Relaxed surfaces of La2Ir7 (R-3m)

Miller indices refer to the conventional cell with roughly a = 5.4 Å, c = 39.5 Å. A slab's termination, or an adsorbate's site, needn't be the most stable one. Unless it was free, the lattice is the bulk crystal's, which may come from another functional.

A (0001) slab with CH3 added as an adsorbate (1 C, 3 H, 56 Ir and 16 La atoms), relaxed in RPBE with the first 42 atoms held:
76
Lattice="5.4271 9.4001 0 -5.4271 9.4001 0 0 0 28.9488" pbc="T T F"
Ir 0 9.385 6.74
Ir 0 18.785 6.74
La 0 6.288 7.348
La -2.714 10.931 7.257
La 2.714 10.931 7.257
La 0 15.688 7.348
Ir 0 1.585 8.862
Ir -1.362 3.924 8.903
Ir 1.362 3.924 8.903
Ir -2.714 6.259 8.916
Ir 2.714 6.259 8.916
Ir -4.06 8.603 8.886
Ir -1.367 8.603 8.886
Ir 1.367 8.603 8.886
Ir 4.06 8.603 8.886
Ir 0 10.985 8.862
Ir -1.362 13.324 8.903
Ir 1.362 13.324 8.903
Ir 0 0 11.04
Ir 0 3.133 11.011
Ir -2.714 4.7 11.04
Ir 2.714 4.7 11.04
Ir -2.714 7.833 11.011
Ir 2.714 7.833 11.011
Ir 0 9.4 11.04
Ir 0 12.533 11.011
La 0 6.267 11.214
La -2.714 10.967 11.214
La 2.714 10.967 11.214
La 0 15.667 11.214
Ir 0 1.567 13.224
Ir -1.357 3.917 13.224
Ir 1.357 3.917 13.224
Ir -2.714 6.267 13.224
Ir 2.714 6.267 13.224
Ir -4.07 8.617 13.224
Ir -1.357 8.617 13.224
Ir 1.357 8.617 13.224
Ir 4.07 8.617 13.224
Ir 0 10.967 13.224
Ir -1.357 13.317 13.224
Ir 1.357 13.317 13.224
La 0 6.442 15.217
La 0 15.497 15.212
La -2.793 10.979 15.27
La 2.793 10.979 15.27
Ir 0 3.402 15.437
Ir -2.552 4.64 15.421
Ir 2.552 4.64 15.421
Ir -2.894 7.927 15.436
Ir 2.895 7.927 15.437
Ir 0 9.6 15.435
Ir 0 12.295 15.458
Ir 0 18.544 15.468
Ir 0.001 1.583 17.458
Ir -2.723 6.274 17.481
Ir 2.723 6.274 17.481
Ir -1.365 8.604 17.488
Ir 1.366 8.604 17.489
Ir -1.37 13.349 17.512
Ir 1.369 13.349 17.513
Ir -1.367 3.969 17.659
Ir 1.366 3.97 17.66
Ir -4.073 8.613 17.67
Ir 4.074 8.613 17.671
Ir -0.001 10.874 17.727
La 0 6.296 19.108
La 0 15.63 19.108
La -2.858 11.023 19.206
La 2.857 11.024 19.206
Ir -0.001 12.564 19.635
Ir 0 3.266 19.814
C -0.009 4.044 21.751
H -0.038 5.152 21.867
H -0.89 3.678 22.313
H 0.89 3.72 22.31

A (0001) slab (56 Ir and 16 La atoms), relaxed in RPBE with the first 42 atoms held:
72
Lattice="5.4271 9.4001 0 -5.4271 9.4001 0 0 0 28.9488" pbc="T T F"
Ir 0 9.385 6.74
Ir 0 18.785 6.74
La 0 6.288 7.348
La -2.714 10.931 7.257
La 2.714 10.931 7.257
La 0 15.688 7.348
Ir 0 1.585 8.862
Ir -1.362 3.924 8.903
Ir 1.362 3.924 8.903
Ir -2.714 6.259 8.916
Ir 2.714 6.259 8.916
Ir -4.06 8.603 8.886
Ir -1.367 8.603 8.886
Ir 1.367 8.603 8.886
Ir 4.06 8.603 8.886
Ir 0 10.985 8.862
Ir -1.362 13.324 8.903
Ir 1.362 13.324 8.903
Ir 0 0 11.04
Ir 0 3.133 11.011
Ir -2.714 4.7 11.04
Ir 2.714 4.7 11.04
Ir -2.714 7.833 11.011
Ir 2.714 7.833 11.011
Ir 0 9.4 11.04
Ir 0 12.533 11.011
La 0 6.267 11.214
La -2.714 10.967 11.214
La 2.714 10.967 11.214
La 0 15.667 11.214
Ir 0 1.567 13.224
Ir -1.357 3.917 13.224
Ir 1.357 3.917 13.224
Ir -2.714 6.267 13.224
Ir 2.714 6.267 13.224
Ir -4.07 8.617 13.224
Ir -1.357 8.617 13.224
Ir 1.357 8.617 13.224
Ir 4.07 8.617 13.224
Ir 0 10.967 13.224
Ir -1.357 13.317 13.224
Ir 1.357 13.317 13.224
La 0 6.436 15.204
La 0 15.507 15.214
La -2.792 10.976 15.274
La 2.792 10.976 15.274
Ir 0 3.392 15.449
Ir -2.548 4.634 15.426
Ir 2.548 4.634 15.426
Ir -2.883 7.918 15.428
Ir 2.883 7.917 15.428
Ir 0 9.602 15.437
Ir 0 12.306 15.44
Ir 0 18.584 15.463
Ir 0.001 1.554 17.499
Ir -2.711 6.272 17.481
Ir 2.711 6.272 17.481
Ir -1.361 8.6 17.486
Ir 1.361 8.6 17.487
Ir -1.361 13.347 17.501
Ir 1.361 13.347 17.502
Ir -4.075 8.593 17.65
Ir -1.377 3.97 17.67
Ir 1.376 3.971 17.671
Ir 4.076 8.593 17.65
Ir -0.001 10.904 17.709
La 0 6.343 19.07
La 0 15.609 19.113
La -2.736 10.989 19.212
La 2.735 10.99 19.212
Ir 0 3.02 19.699
Ir -0.001 12.605 19.672

A (0001) slab with CO added as an adsorbate (1 C, 56 Ir, 16 La and 1 O atoms), relaxed in RPBE with the first 42 atoms held:
74
Lattice="5.4271 9.4001 0 -5.4271 9.4001 0 0 0 28.9488" pbc="T T F"
Ir 0 9.385 6.74
Ir 0 18.785 6.74
La 0 6.288 7.348
La -2.714 10.931 7.257
La 2.714 10.931 7.257
La 0 15.688 7.348
Ir 0 1.585 8.862
Ir -1.362 3.924 8.903
Ir 1.362 3.924 8.903
Ir -2.714 6.259 8.916
Ir 2.714 6.259 8.916
Ir -4.06 8.603 8.886
Ir -1.367 8.603 8.886
Ir 1.367 8.603 8.886
Ir 4.06 8.603 8.886
Ir 0 10.985 8.862
Ir -1.362 13.324 8.903
Ir 1.362 13.324 8.903
Ir 0 0 11.04
Ir 0 3.133 11.011
Ir -2.714 4.7 11.04
Ir 2.714 4.7 11.04
Ir -2.714 7.833 11.011
Ir 2.714 7.833 11.011
Ir 0 9.4 11.04
Ir 0 12.533 11.011
La 0 6.267 11.214
La -2.714 10.967 11.214
La 2.714 10.967 11.214
La 0 15.667 11.214
Ir 0 1.567 13.224
Ir -1.357 3.917 13.224
Ir 1.357 3.917 13.224
Ir -2.714 6.267 13.224
Ir 2.714 6.267 13.224
Ir -4.07 8.617 13.224
Ir -1.357 8.617 13.224
Ir 1.357 8.617 13.224
Ir 4.07 8.617 13.224
Ir 0 10.967 13.224
Ir -1.357 13.317 13.224
Ir 1.357 13.317 13.224
La 0 6.429 15.215
La 0 15.504 15.216
La -2.786 10.986 15.268
La 2.786 10.986 15.268
Ir 0 3.358 15.439
Ir -2.567 4.658 15.419
Ir 2.567 4.658 15.419
Ir -2.889 7.94 15.436
Ir 2.889 7.94 15.436
Ir 0 9.594 15.437
Ir 0 12.308 15.444
Ir 0 18.538 15.468
Ir 0 1.597 17.487
Ir -2.721 6.291 17.484
Ir 2.721 6.291 17.484
Ir -1.359 8.611 17.493
Ir 1.359 8.611 17.493
Ir -1.364 13.365 17.511
Ir 1.364 13.365 17.511
Ir -1.361 3.993 17.625
Ir 1.361 3.993 17.625
Ir -4.066 8.631 17.668
Ir 4.066 8.631 17.668
Ir 0 10.905 17.708
La 0 6.283 19.126
La 0 15.652 19.122
La -2.742 11.01 19.221
La 2.742 11.01 19.221
Ir 0 12.614 19.653
Ir 0 3.013 19.772
C 0 4.098 21.242
O 0 5.035 21.998

A (0001) slab with CO added as an adsorbate (1 C, 56 Ir, 16 La and 1 O atoms), relaxed in RPBE with the first 42 atoms held:
74
Lattice="5.4271 9.4001 0 -5.4271 9.4001 0 0 0 28.9488" pbc="T T F"
Ir 0 9.385 6.74
Ir 0 18.785 6.74
La 0 6.288 7.348
La -2.714 10.931 7.257
La 2.714 10.931 7.257
La 0 15.688 7.348
Ir 0 1.585 8.862
Ir -1.362 3.924 8.903
Ir 1.362 3.924 8.903
Ir -2.714 6.259 8.916
Ir 2.714 6.259 8.916
Ir -4.06 8.603 8.886
Ir -1.367 8.603 8.886
Ir 1.367 8.603 8.886
Ir 4.06 8.603 8.886
Ir 0 10.985 8.862
Ir -1.362 13.324 8.903
Ir 1.362 13.324 8.903
Ir 0 0 11.04
Ir 0 3.133 11.011
Ir -2.714 4.7 11.04
Ir 2.714 4.7 11.04
Ir -2.714 7.833 11.011
Ir 2.714 7.833 11.011
Ir 0 9.4 11.04
Ir 0 12.533 11.011
La 0 6.267 11.214
La -2.714 10.967 11.214
La 2.714 10.967 11.214
La 0 15.667 11.214
Ir 0 1.567 13.224
Ir -1.357 3.917 13.224
Ir 1.357 3.917 13.224
Ir -2.714 6.267 13.224
Ir 2.714 6.267 13.224
Ir -4.07 8.617 13.224
Ir -1.357 8.617 13.224
Ir 1.357 8.617 13.224
Ir 4.07 8.617 13.224
Ir 0 10.967 13.224
Ir -1.357 13.317 13.224
Ir 1.357 13.317 13.224
La -0.122 6.207 15.213
La -0.055 15.689 15.232
La 2.776 10.92 15.266
La -2.623 11.042 15.262
Ir 0.028 3.075 15.39
Ir 2.697 4.859 15.427
Ir 2.504 7.77 15.449
Ir -2.853 7.948 15.438
Ir -5.247 9.347 15.436
Ir 0.144 9.303 15.448
Ir 0.194 12.592 15.444
Ir 2.515 14.031 15.423
Ir -0.018 1.558 17.547
Ir -1.354 3.928 17.47
Ir 1.353 3.918 17.506
Ir -2.726 6.285 17.488
Ir -1.363 8.62 17.513
Ir 4.05 8.609 17.469
Ir -1.377 13.322 17.516
Ir 2.683 6.27 17.619
Ir -0.035 10.934 17.566
Ir -4.074 8.619 17.657
Ir 1.338 8.593 17.66
Ir 1.399 13.362 17.689
La -0.091 6.165 19.133
La -0.062 15.692 19.111
La 2.81 11.006 19.224
La -2.809 11.056 19.231
Ir -0.041 12.495 19.657
Ir -0.024 3.153 19.797
C -0.015 3.124 21.635
O -0.011 3.098 22.822

A (0001) slab with O added as an adsorbate (56 Ir, 16 La and 1 O atoms), relaxed in RPBE with the first 42 atoms held:
73
Lattice="5.4271 9.4001 0 -5.4271 9.4001 0 0 0 28.9488" pbc="T T F"
Ir 0 9.385 6.74
Ir 0 18.785 6.74
La 0 6.288 7.348
La -2.714 10.931 7.257
La 2.714 10.931 7.257
La 0 15.688 7.348
Ir 0 1.585 8.862
Ir -1.362 3.924 8.903
Ir 1.362 3.924 8.903
Ir -2.714 6.259 8.916
Ir 2.714 6.259 8.916
Ir -4.06 8.603 8.886
Ir -1.367 8.603 8.886
Ir 1.367 8.603 8.886
Ir 4.06 8.603 8.886
Ir 0 10.985 8.862
Ir -1.362 13.324 8.903
Ir 1.362 13.324 8.903
Ir 0 0 11.04
Ir 0 3.133 11.011
Ir -2.714 4.7 11.04
Ir 2.714 4.7 11.04
Ir -2.714 7.833 11.011
Ir 2.714 7.833 11.011
Ir 0 9.4 11.04
Ir 0 12.533 11.011
La 0 6.267 11.214
La -2.714 10.967 11.214
La 2.714 10.967 11.214
La 0 15.667 11.214
Ir 0 1.567 13.224
Ir -1.357 3.917 13.224
Ir 1.357 3.917 13.224
Ir -2.714 6.267 13.224
Ir 2.714 6.267 13.224
Ir -4.07 8.617 13.224
Ir -1.357 8.617 13.224
Ir 1.357 8.617 13.224
Ir 4.07 8.617 13.224
Ir 0 10.967 13.224
Ir -1.357 13.317 13.224
Ir 1.357 13.317 13.224
La 0.012 6.4 15.21
La 0.017 15.504 15.217
La -2.801 11.014 15.269
La 2.78 10.952 15.277
Ir -0.085 3.33 15.44
Ir -2.552 4.635 15.414
Ir 2.63 4.716 15.404
Ir -2.884 7.947 15.437
Ir 2.893 7.889 15.435
Ir -0.025 9.592 15.432
Ir 0.007 12.299 15.452
Ir 0.014 18.541 15.469
Ir 0.007 1.565 17.507
Ir -2.707 6.272 17.473
Ir 2.711 6.266 17.513
Ir -1.357 8.596 17.497
Ir 1.359 8.595 17.475
Ir -1.39 13.326 17.521
Ir 1.383 13.337 17.514
Ir 1.368 3.938 17.618
Ir -1.382 3.962 17.691
Ir -4.065 8.618 17.669
Ir 4.07 8.604 17.664
Ir 0 10.888 17.705
La 0.009 6.301 19.087
La 0.015 15.634 19.113
La -2.758 10.986 19.214
La 2.767 10.971 19.215
Ir 0.015 12.598 19.641
Ir 0.011 3.113 19.746
O 0.025 3.089 21.522

A (0001) slab with O added as an adsorbate (56 Ir, 16 La and 1 O atoms), relaxed in RPBE with the first 42 atoms held:
73
Lattice="5.4271 9.4001 0 -5.4271 9.4001 0 0 0 28.9488" pbc="T T F"
Ir 0 9.385 6.74
Ir 0 18.785 6.74
La 0 6.288 7.348
La -2.714 10.931 7.257
La 2.714 10.931 7.257
La 0 15.688 7.348
Ir 0 1.585 8.862
Ir -1.362 3.924 8.903
Ir 1.362 3.924 8.903
Ir -2.714 6.259 8.916
Ir 2.714 6.259 8.916
Ir -4.06 8.603 8.886
Ir -1.367 8.603 8.886
Ir 1.367 8.603 8.886
Ir 4.06 8.603 8.886
Ir 0 10.985 8.862
Ir -1.362 13.324 8.903
Ir 1.362 13.324 8.903
Ir 0 0 11.04
Ir 0 3.133 11.011
Ir -2.714 4.7 11.04
Ir 2.714 4.7 11.04
Ir -2.714 7.833 11.011
Ir 2.714 7.833 11.011
Ir 0 9.4 11.04
Ir 0 12.533 11.011
La 0 6.267 11.214
La -2.714 10.967 11.214
La 2.714 10.967 11.214
La 0 15.667 11.214
Ir 0 1.567 13.224
Ir -1.357 3.917 13.224
Ir 1.357 3.917 13.224
Ir -2.714 6.267 13.224
Ir 2.714 6.267 13.224
Ir -4.07 8.617 13.224
Ir -1.357 8.617 13.224
Ir 1.357 8.617 13.224
Ir 4.07 8.617 13.224
Ir 0 10.967 13.224
Ir -1.357 13.317 13.224
Ir 1.357 13.317 13.224
La -0.141 6.199 15.225
La -0.054 15.68 15.222
La 2.791 10.915 15.307
La -2.644 11.04 15.254
Ir 0.039 3.108 15.379
Ir 2.699 4.896 15.43
Ir -2.862 7.948 15.431
Ir -5.268 9.311 15.439
Ir 0.141 9.308 15.443
Ir 0.205 12.589 15.442
Ir 2.505 14.014 15.433
Ir 2.499 7.73 15.452
Ir -0.015 1.553 17.533
Ir -1.352 3.932 17.495
Ir 1.359 3.907 17.541
Ir -2.728 6.276 17.481
Ir -1.375 8.609 17.502
Ir 4.03 8.606 17.47
Ir -0.073 10.93 17.548
Ir -1.388 13.307 17.493
Ir 2.655 6.26 17.643
Ir -4.089 8.608 17.653
Ir 1.304 8.558 17.651
Ir 1.389 13.353 17.703
La -0.09 6.167 19.114
La -0.07 15.69 19.098
La -2.783 11.035 19.19
La 2.658 10.905 19.382
Ir -0.218 3.013 19.671
Ir -0.084 12.496 19.657
O -1.232 2.321 21.067

A (0001) slab with H added as an adsorbate (1 H, 56 Ir and 16 La atoms), relaxed in RPBE with the first 42 atoms held:
73
Lattice="5.4271 9.4001 0 -5.4271 9.4001 0 0 0 28.9488" pbc="T T F"
Ir 0 9.385 6.74
Ir 0 18.785 6.74
La 0 6.288 7.348
La -2.714 10.931 7.257
La 2.714 10.931 7.257
La 0 15.688 7.348
Ir 0 1.585 8.862
Ir -1.362 3.924 8.903
Ir 1.362 3.924 8.903
Ir -2.714 6.259 8.916
Ir 2.714 6.259 8.916
Ir -4.06 8.603 8.886
Ir -1.367 8.603 8.886
Ir 1.367 8.603 8.886
Ir 4.06 8.603 8.886
Ir 0 10.985 8.862
Ir -1.362 13.324 8.903
Ir 1.362 13.324 8.903
Ir 0 0 11.04
Ir 0 3.133 11.011
Ir -2.714 4.7 11.04
Ir 2.714 4.7 11.04
Ir -2.714 7.833 11.011
Ir 2.714 7.833 11.011
Ir 0 9.4 11.04
Ir 0 12.533 11.011
La 0 6.267 11.214
La -2.714 10.967 11.214
La 2.714 10.967 11.214
La 0 15.667 11.214
Ir 0 1.567 13.224
Ir -1.357 3.917 13.224
Ir 1.357 3.917 13.224
Ir -2.714 6.267 13.224
Ir 2.714 6.267 13.224
Ir -4.07 8.617 13.224
Ir -1.357 8.617 13.224
Ir 1.357 8.617 13.224
Ir 4.07 8.617 13.224
Ir 0 10.967 13.224
Ir -1.357 13.317 13.224
Ir 1.357 13.317 13.224
La 0 6.101 15.218
La 0 15.836 15.204
La -2.633 10.977 15.285
La 2.633 10.977 15.285
Ir 0 0.192 15.427
Ir 0 2.91 15.422
Ir -2.534 7.926 15.435
Ir 2.534 7.926 15.435
Ir -2.524 14.037 15.419
Ir 2.524 14.037 15.419
Ir 0 9.168 15.47
Ir 0 12.789 15.469
Ir -1.356 3.943 17.477
Ir 1.356 3.943 17.477
Ir -2.717 6.274 17.484
Ir 2.717 6.274 17.484
Ir -4.067 8.609 17.486
Ir 4.067 8.609 17.486
Ir 0 10.936 17.527
Ir 0 1.524 17.672
Ir -1.353 8.592 17.66
Ir 1.353 8.592 17.66
Ir -1.392 13.376 17.69
Ir 1.392 13.376 17.69
La 0 6.113 19.121
La 0 15.766 19.068
La -2.824 11.056 19.262
La 2.824 11.056 19.262
Ir 0 12.404 19.663
Ir 0 3.121 19.758
H 0 2.797 21.379
